Relaxed structures: R3c Ag3AsS3(11-20) on Fm-3m PbS(100)

2 cells of Ag3AsS3(11-20) on 6 of PbS(100), with [1-102] along [011]; the film is strained by +0.9% and −3.9% in the plane and +2.0% along its normal. The learned potential PET-MAD placed the film on the substrate, for up to three pairs of terminations. DFT then relaxed up to 6 Å on each side of the interface, with the rest of the substrate held and the rest of the film rigid, and the same atoms of each slab alone.

The strained slab of R3c Ag3AsS3(11-20) alone (60 Ag, 20 As and 60 S atoms), relaxed in r2SCAN+rVV10:
140
Lattice="-8.4066 0 0 -4.2033 -12.6099 0 0 0 40.32" pbc="T T F"
S -4.302 -11.082 7.013
S -6.402 -4.777 7.013
S -9.643 -7.922 7.546
S -3.339 -1.616 7.546
Ag -3.689 -8.752 7.586
Ag -5.791 -2.447 7.587
Ag -6.24 -9.918 7.817
Ag -8.342 -3.615 7.816
As -4.524 -12.411 8.834
Ag -7.799 -12.12 8.775
As -6.626 -6.109 8.833
Ag -9.901 -5.815 8.774
S -4.433 -6.735 8.95
S -6.535 -0.431 8.95
As -9.826 -9.294 9.301
As -3.521 -2.989 9.3
S -7.66 -9.857 9.72
S -1.355 -3.553 9.719
Ag -4.68 -8.747 10.383
Ag -6.782 -2.443 10.383
S -4.355 -11.16 10.805
S -6.457 -4.856 10.804
S -9.934 -7.756 11.002
S -3.628 -1.452 11.002
Ag -9.996 -12.152 11.202
Ag -3.694 -5.846 11.203
Ag -6.571 -11.273 11.848
Ag -8.673 -4.968 11.846
Ag -7.764 -7.801 12.166
Ag -1.459 -1.497 12.166
Ag -10.751 -9.15 12.795
Ag -4.446 -2.845 12.795
S -5.441 -8.09 12.9
S -7.543 -1.785 12.9
S -8.767 -11.027 13.009
S -2.462 -4.722 13.009
Ag -11.998 -12.086 13.595
Ag -5.693 -5.781 13.595
S -8.707 -6.873 14.58
S -2.401 -0.568 14.58
As -8.796 -12.596 14.671
As -5.644 -9.442 14.73
As -2.491 -6.291 14.671
As -7.745 -3.137 14.73
S -3.451 -10.02 14.824
S -5.553 -3.715 14.824
Ag -8.848 -8.935 15.818
Ag -2.544 -2.631 15.818
S -5.617 -7.876 16.396
S -7.718 -1.571 16.396
S -8.593 -11.247 16.506
S -2.288 -4.942 16.506
Ag -5.496 -12.297 16.605
Ag -7.598 -5.992 16.605
Ag -10.9 -11.094 17.216
Ag -4.595 -4.789 17.216
Ag -3.546 -7.943 17.654
Ag -5.648 -1.638 17.654
Ag -6.548 -9.15 18.259
Ag -8.649 -2.845 18.259
S -9.645 -8.09 18.364
S -3.34 -1.785 18.364
S -4.564 -11.027 18.473
S -6.665 -4.722 18.473
Ag -7.795 -12.086 19.058
Ag -9.897 -5.781 19.058
S -4.503 -6.873 20.044
S -6.605 -0.568 20.044
As -4.593 -12.596 20.135
As -6.695 -6.291 20.135
As -9.847 -9.442 20.194
As -3.542 -3.137 20.194
S -7.655 -10.02 20.288
S -1.35 -3.715 20.288
Ag -4.645 -8.935 21.282
Ag -6.747 -2.631 21.282
S -9.82 -7.876 21.86
S -3.515 -1.571 21.86
S -4.389 -11.247 21.97
S -6.491 -4.942 21.97
Ag -9.699 -12.297 22.069
Ag -3.394 -5.992 22.069
Ag -6.697 -11.094 22.68
Ag -8.799 -4.789 22.68
Ag -7.75 -7.943 23.118
Ag -1.445 -1.638 23.118
Ag -10.751 -9.15 23.723
Ag -4.446 -2.845 23.723
S -5.441 -8.09 23.828
S -7.543 -1.785 23.828
S -8.767 -11.027 23.937
S -2.462 -4.722 23.937
Ag -11.998 -12.086 24.522
Ag -5.693 -5.781 24.522
S -8.707 -6.873 25.508
S -2.401 -0.568 25.508
As -8.796 -12.596 25.599
As -2.491 -6.291 25.599
As -5.644 -9.442 25.658
As -7.745 -3.137 25.658
S -3.451 -10.02 25.752
S -5.553 -3.715 25.752
Ag -8.848 -8.935 26.746
Ag -2.544 -2.631 26.746
S -5.617 -7.876 27.324
S -7.718 -1.571 27.324
S -8.593 -11.247 27.434
S -2.288 -4.942 27.434
Ag -5.496 -12.297 27.533
Ag -7.598 -5.992 27.533
Ag -10.9 -11.094 28.144
Ag -4.595 -4.789 28.144
Ag -3.397 -8.171 28.444
Ag -5.499 -1.866 28.444
Ag -6.812 -9.042 29.129
Ag -8.914 -2.737 29.129
S -4.649 -10.91 29.326
S -6.751 -4.605 29.326
S -9.593 -8.021 29.505
S -3.288 -1.716 29.505
Ag -7.837 -11.926 29.961
Ag -9.939 -5.621 29.961
S -4.499 -6.763 30.614
S -6.601 -0.458 30.614
As -4.566 -12.475 31.011
As -6.668 -6.17 31.011
S -7.579 -9.912 31.374
S -1.274 -3.607 31.374
As -9.765 -9.263 31.476
As -3.46 -2.958 31.476
Ag -4.628 -9.002 31.58
Ag -6.73 -2.697 31.58
Ag -3.063 -6.77 32.511
Ag -5.165 -0.465 32.511
Ag -6.817 -11.933 32.752
S -4.378 -11.115 32.782
Ag -8.918 -5.628 32.752
S -6.479 -4.81 32.782
S -9.536 -7.95 33.318
S -3.231 -1.645 33.318
